Relaxed structures: amorphous Fe67B28C5

A learned potential made each cell by melting and quenching, and DFT then relaxed it at 0 K.

A cell of the glass, with its volume free (28 B, 5 C and 67 Fe atoms), relaxed in r2SCAN:
100
Lattice="9.8749 0 0 0 9.8749 0 0 0 9.8749" pbc="T T T"
Fe 3.42 4.032 0
B 2.893 9.53 0.113
Fe 3.971 1.423 0.187
Fe 9.762 1.506 0.301
B 8.189 6.771 0.374
C 8.329 0.184 0.483
B 5.292 4.802 0.741
Fe 0.38 7.234 0.948
B 4.973 3.103 1.082
Fe 8.882 5.087 1.057
B 1.628 8.868 1.092
B 8.956 3.08 1.353
Fe 6.369 6.431 1.365
Fe 1.849 1.031 1.643
Fe 3.828 6.482 1.649
Fe 6.85 3.792 1.743
Fe 1.103 3.571 1.778
B 2.849 4.659 1.792
Fe 7.859 1.47 1.869
B 1.707 5.897 1.889
Fe 3.674 9.229 1.984
Fe 6.74 9.16 1.953
Fe 9.599 9.467 2.061
Fe 5.363 1.466 2.232
B 5.145 7.912 2.238
B 0.018 1.856 2.429
Fe 3.338 2.773 2.388
Fe 8.317 7.384 2.355
Fe 1.815 7.792 2.821
B 7.717 5.488 2.964
Fe 4.832 4.635 3.055
Fe 0.157 5.803 3.17
Fe 8.834 3.651 3.384
B 7.033 2.511 3.497
B 6.804 0.782 3.669
Fe 2.407 5.003 3.741
Fe 6.229 6.959 3.743
B 9.764 7.933 3.736
C 2.975 8.983 3.878
Fe 5.162 9.407 3.916
Fe 3.204 1.041 4.032
Fe 8.758 1.344 4.093
Fe 1.282 2.552 4.141
Fe 3.813 7.173 4.261
Fe 5.247 2.382 4.421
B 3.369 3.221 4.425
Fe 7.825 8.928 4.385
Fe 1.046 9.615 4.38
Fe 6.883 4.349 4.61
Fe 8.486 6.521 4.783
C 9.496 2.713 5.223
Fe 1.427 7.019 5.152
Fe 0.046 4.677 5.507
B 9.599 8.288 5.469
B 3.044 5.677 5.647
B 4.746 0.797 5.672
B 2.343 4.048 5.681
Fe 5.226 5.795 5.821
B 6.808 7.151 5.753
Fe 3.178 9.266 5.83
Fe 6.857 0.825 5.968
Fe 9.464 0.55 6.13
Fe 3.254 2.168 6.228
Fe 5.503 8.612 6.189
B 1.65 0.767 6.275
B 9.644 6.73 6.537
Fe 5.662 3.195 6.567
Fe 0.928 2.73 6.682
Fe 8.178 2.847 6.685
Fe 7.636 5.478 6.79
Fe 8.132 8.338 6.952
Fe 3.535 7.203 7.106
Fe 1.058 8.562 7.129
Fe 1.491 5.756 7.248
Fe 3.631 4.469 7.362
Fe 5.1 0.966 7.709
B 5.68 5.046 7.681
C 6.759 2.095 7.942
Fe 6.255 7.157 7.927
B 0.64 0.956 7.982
B 6.465 9.275 7.997
Fe 2.71 0.48 8.121
Fe 9.413 4.538 8.081
Fe 8.25 0.726 8.242
B 3.741 2.511 8.238
B 9.599 2.453 8.322
Fe 9.411 6.884 8.606
C 2.842 5.688 8.676
Fe 1.759 2.556 9.031
Fe 5.533 3.354 8.951
Fe 7.114 5.265 9.206
Fe 4.622 6.045 9.162
Fe 2.325 7.613 9.248
Fe 0.219 9.181 9.335
Fe 7.895 3.005 9.376
Fe 7.567 8.492 9.594
Fe 4.914 8.613 9.659
Fe 6.384 0.978 9.774
B 0.04 3.579 9.816
Fe 1.342 5.238 9.795

A cell of the glass, with its volume free (28 B, 5 C and 67 Fe atoms), relaxed in r2SCAN:
100
Lattice="9.8742 0 0 0 9.8742 0 0 0 9.8742" pbc="T T T"
B 2.32 4.511 0.009
B 7.697 1.787 0.203
Fe 0.977 8.64 0.235
Fe 8.636 0.029 0.313
Fe 9.35 2.862 0.438
B 9.657 6.802 0.36
Fe 6.135 5.446 0.689
Fe 5.174 8.017 0.81
B 8.106 4.467 1.028
Fe 0.408 4.93 0.953
Fe 1.967 2.81 1.118
Fe 4.222 3.93 1.102
B 9.076 8.13 1.349
C 3.893 9.493 1.336
B 6.778 0.865 1.423
Fe 4.59 1.456 1.377
C 0.488 1.41 1.484
Fe 6.529 3 1.469
Fe 2.865 7.808 1.579
B 4.376 6.254 1.866
Fe 2.355 0.579 1.965
Fe 2.496 5.345 1.98
Fe 8.361 6.321 2.051
Fe 8.48 1.684 2.329
Fe 7.425 9.018 2.255
B 7.058 4.804 2.486
Fe 0.17 9.557 2.451
B 1.249 3.899 2.637
Fe 0.783 7.115 2.689
Fe 6.098 6.906 2.935
B 5.129 2.684 3.026
Fe 9.171 4.244 3.045
Fe 4.743 9.164 2.965
Fe 5.011 4.759 3.206
Fe 0.83 2.084 3.378
Fe 3.134 2.976 3.467
Fe 6.224 1.006 3.62
C 2.468 1.134 3.827
Fe 7.091 3.22 3.901
Fe 3.38 6.607 3.881
Fe 2.427 8.831 3.946
C 6.465 8.635 3.952
Fe 8.52 7.924 4.066
B 9.397 6.001 4.15
Fe 1.474 4.89 4.338
Fe 8.85 0.638 4.404
B 9.045 2.71 4.388
B 0.389 8.926 4.361
Fe 7.35 5.504 4.475
B 3.495 4.636 4.785
B 6.689 7.396 5.031
Fe 4.014 0.967 5.074
Fe 4.772 8.217 5.137
Fe 5.083 3.269 5.215
Fe 0.917 7.18 5.328
Fe 1.506 0.508 5.4
Fe 5.082 5.79 5.57
C 2.878 7.671 5.716
Fe 7.024 9.441 5.66
B 5.935 1.347 5.767
Fe 9.484 4.653 5.877
Fe 7.74 2.355 6.01
Fe 0.33 2.427 6.178
B 3.19 9.139 6.196
Fe 8.464 6.87 6.281
Fe 9.42 9.26 6.323
Fe 2.865 3.39 6.443
Fe 2.536 5.794 6.493
Fe 7.075 4.572 6.737
Fe 6.31 7.233 7.115
Fe 5.063 9.714 7.144
B 0.445 6.127 7.161
B 6.808 1.021 7.265
Fe 2.755 1.127 7.346
B 0.71 0.793 7.364
Fe 5.161 2.368 7.461
B 8.816 3.472 7.512
Fe 3.921 7.548 7.631
Fe 1.707 8.758 7.72
Fe 7.583 9.155 8.011
Fe 4.97 4.785 8.051
Fe 8.683 1.526 8.175
B 2.856 4.692 8.242
Fe 9.415 7.625 8.32
Fe 0.985 3.544 8.357
B 9.744 9.597 8.441
B 6.852 5.701 8.528
Fe 8.877 5.272 8.695
B 5.649 8.55 8.738
Fe 3.343 2.717 9.026
Fe 7.196 3.536 8.969
Fe 1.47 6.235 8.986
B 5.534 6.752 8.984
Fe 6.075 0.909 9.28
B 2.717 7.801 9.32
Fe 3.716 9.706 9.334
Fe 1.186 1.116 9.403
B 5.301 2.924 9.539
Fe 3.744 6.079 9.779
Fe 7.426 7.482 9.837

A cell of the glass, with its volume free (28 B, 5 C and 67 Fe atoms), relaxed in r2SCAN:
100
Lattice="9.858 0 0 0 9.858 0 0 0 9.858" pbc="T T T"
Fe 2.324 0.58 0.266
Fe 9.635 9.191 0.292
Fe 6.832 9.706 0.347
B 5.5 7.183 0.382
Fe 8.081 3.645 0.479
Fe 4.704 5.019 0.549
Fe 9.688 5.665 0.458
Fe 5.853 2.525 0.617
Fe 3.225 3.016 0.852
C 0.265 7.465 0.928
Fe 8.545 1.449 1.021
Fe 0.764 2.942 0.974
Fe 7.879 7.563 1.139
Fe 3.596 7.183 1.489
B 6.335 4.315 1.61
B 1.487 6.519 1.631
B 3.423 9.208 1.554
B 0.554 0.701 1.69
Fe 4.655 0.913 1.721
B 6.132 6.294 1.883
Fe 1.541 8.673 1.896
C 6.68 0.92 2.006
C 9.031 3.419 2.163
Fe 5.656 8.54 2.163
Fe 8.064 5.202 2.284
Fe 2.382 1.273 2.598
B 2.107 3.301 2.648
Fe 7.353 2.665 2.725
Fe 8.227 9.611 2.691
Fe 4.477 3.13 2.847
Fe 0.592 4.76 2.753
Fe 3.052 5.163 2.795
Fe 9.668 7.199 3.016
Fe 0.29 2.287 3.416
Fe 7.203 7.267 3.646
Fe 3.643 9.165 3.58
Fe 6.151 4.723 3.703
Fe 4.729 6.653 3.679
B 4.099 1.254 3.837
Fe 2.216 7.228 3.793
Fe 6.065 0.814 3.853
Fe 0.74 9.621 3.859
B 8.741 5.69 4.093
B 5.545 8.547 4.32
B 8.832 8.605 4.398
B 4.298 4.615 4.496
B 6.707 2.693 4.621
Fe 2.422 3.729 4.729
Fe 8.504 1.089 4.756
Fe 8.414 3.866 4.94
Fe 0.835 5.525 5.042
B 0.579 7.77 4.966
Fe 2.488 1.329 5.116
Fe 4.636 2.61 5.25
B 7.245 5.681 5.154
B 3.967 7.922 5.2
B 0.618 0.838 5.612
Fe 7.152 9.109 5.577
Fe 8.713 6.924 5.719
Fe 3.346 6.009 5.767
Fe 2.169 8.951 5.766
Fe 4.755 9.813 5.816
Fe 5.838 7.113 5.941
Fe 0.514 2.882 6.126
Fe 5.979 4.314 6.111
Fe 9.507 9.009 6.329
Fe 7.287 2.018 6.555
B 2.741 2.656 6.648
B 9.279 1.167 6.793
B 8.178 3.854 6.992
Fe 1.246 7.093 7.003
B 5.335 2.486 7.073
C 7.906 8.101 7.144
Fe 2.272 4.548 7.238
Fe 9.846 5.052 7.235
Fe 7.423 5.844 7.343
Fe 3.784 7.99 7.322
Fe 3.404 0.916 7.606
C 4.93 9.388 7.749
Fe 1.02 0.132 7.973
Fe 4.921 5.676 7.965
B 2.903 6.319 8.02
Fe 8.236 0.108 8.228
Fe 6.351 8.091 8.332
Fe 5.746 1.083 8.366
Fe 9.177 2.529 8.395
Fe 6.612 3.642 8.379
Fe 4.162 3.315 8.454
Fe 1.812 2.609 8.586
Fe 9.087 7.341 8.572
B 8.551 4.677 8.693
B 0.459 4.147 9.091
B 7.414 1.836 9.184
B 3.915 6.911 9.327
Fe 1.871 7.727 9.376
B 4.134 1.487 9.579
Fe 4.38 9.042 9.604
B 0.417 1.223 9.651
Fe 7.002 5.752 9.745
Fe 2.296 5.205 9.783

A cell of the glass, with its volume free (28 B, 5 C and 67 Fe atoms), relaxed in r2SCAN:
100
Lattice="9.8885 0 0 0 9.8885 0 0 0 9.8885" pbc="T T T"
Fe 0.637 0.499 0.04
Fe 1.915 6.312 0.031
B 4.978 7.695 0.184
B 8.71 7.914 0.19
Fe 2.921 8.447 0.2
Fe 5.527 9.771 0.184
B 1.006 4.466 0.397
B 9.157 4.609 0.659
Fe 7.186 3.687 0.799
Fe 1.65 2.591 0.907
Fe 5.833 5.869 0.856
B 3.85 6.495 0.921
Fe 7.526 1.265 1.035
Fe 3.152 4.499 1.001
C 3.55 2.603 1.124
Fe 9.875 6.755 1.383
Fe 6.982 8.137 1.422
B 3.952 9.838 1.72
Fe 9.176 9.259 1.827
C 1.032 0.992 1.904
Fe 9.444 2.395 2.129
Fe 5.019 3.098 2.17
Fe 4.507 7.922 2.233
Fe 1.948 9.12 2.215
Fe 2.48 6.501 2.441
Fe 0.812 4.743 2.519
B 6.24 4.697 2.49
Fe 8.265 5.256 2.549
Fe 5.864 0.565 2.597
B 4.599 5.605 2.57
Fe 2.901 1.511 2.72
B 8.407 7.437 2.871
B 8.144 1.009 3.006
Fe 7.221 2.915 3.187
Fe 6.444 6.667 3.383
Fe 3.153 4.313 3.468
B 9.17 3.775 3.623
Fe 0.334 0.606 3.698
Fe 0.438 7.743 3.689
B 5.854 8.572 3.651
B 2.658 7.846 3.886
Fe 4.004 9.508 3.944
Fe 7.813 9.183 4.089
Fe 1.124 2.993 4.292
B 1.939 9.349 4.302
C 3.042 2.636 4.36
Fe 5.556 4.423 4.403
Fe 4.881 2.057 4.564
Fe 4.184 6.578 4.632
B 5.867 0.098 4.678
Fe 8.72 2.235 4.876
Fe 1.765 5.883 4.851
Fe 8.354 6.927 4.905
B 6.834 2.934 5.278
B 6.512 6.053 5.325
Fe 2.474 1.173 5.412
Fe 9.426 4.744 5.447
B 8.857 0.351 5.592
B 0.477 1.305 5.673
Fe 0.556 9.111 5.8
Fe 3.103 4.008 5.947
Fe 5.898 8.091 5.855
Fe 2.956 8.386 5.91
Fe 6.975 0.955 6.147
B 6.789 4.47 6.096
Fe 4.585 0.407 6.349
Fe 5.036 5.48 6.628
Fe 0.168 6.894 6.616
B 1.256 4.984 6.747
Fe 8.094 8.693 6.809
Fe 5.484 2.873 6.858
Fe 0.804 2.958 6.867
B 4.308 7.233 6.957
Fe 8.194 3.341 7.071
Fe 7.719 5.976 7.108
C 1.491 8.207 7.196
Fe 2.389 6.507 7.495
Fe 9.397 0.986 7.562
Fe 3.337 2.137 7.614
Fe 2.015 0.087 7.749
B 6.227 9.671 7.846
B 4.152 4.117 7.893
Fe 4.262 8.814 8.179
B 4.988 1.058 8.34
B 8.623 7.367 8.361
Fe 6.25 4.581 8.466
Fe 0.028 5.378 8.49
Fe 6.344 7.506 8.507
Fe 7.033 1.855 8.617
Fe 2.188 4.071 8.55
B 1.576 1.957 8.714
B 8.188 4.26 8.947
Fe 4.216 6.027 8.862
Fe 0.595 8.15 8.956
Fe 7.939 9.414 9.106
Fe 9.621 2.901 9.306
C 8.755 1.184 9.414
Fe 4.887 2.9 9.527
Fe 7.922 6.074 9.802
Fe 3.295 0.973 9.853
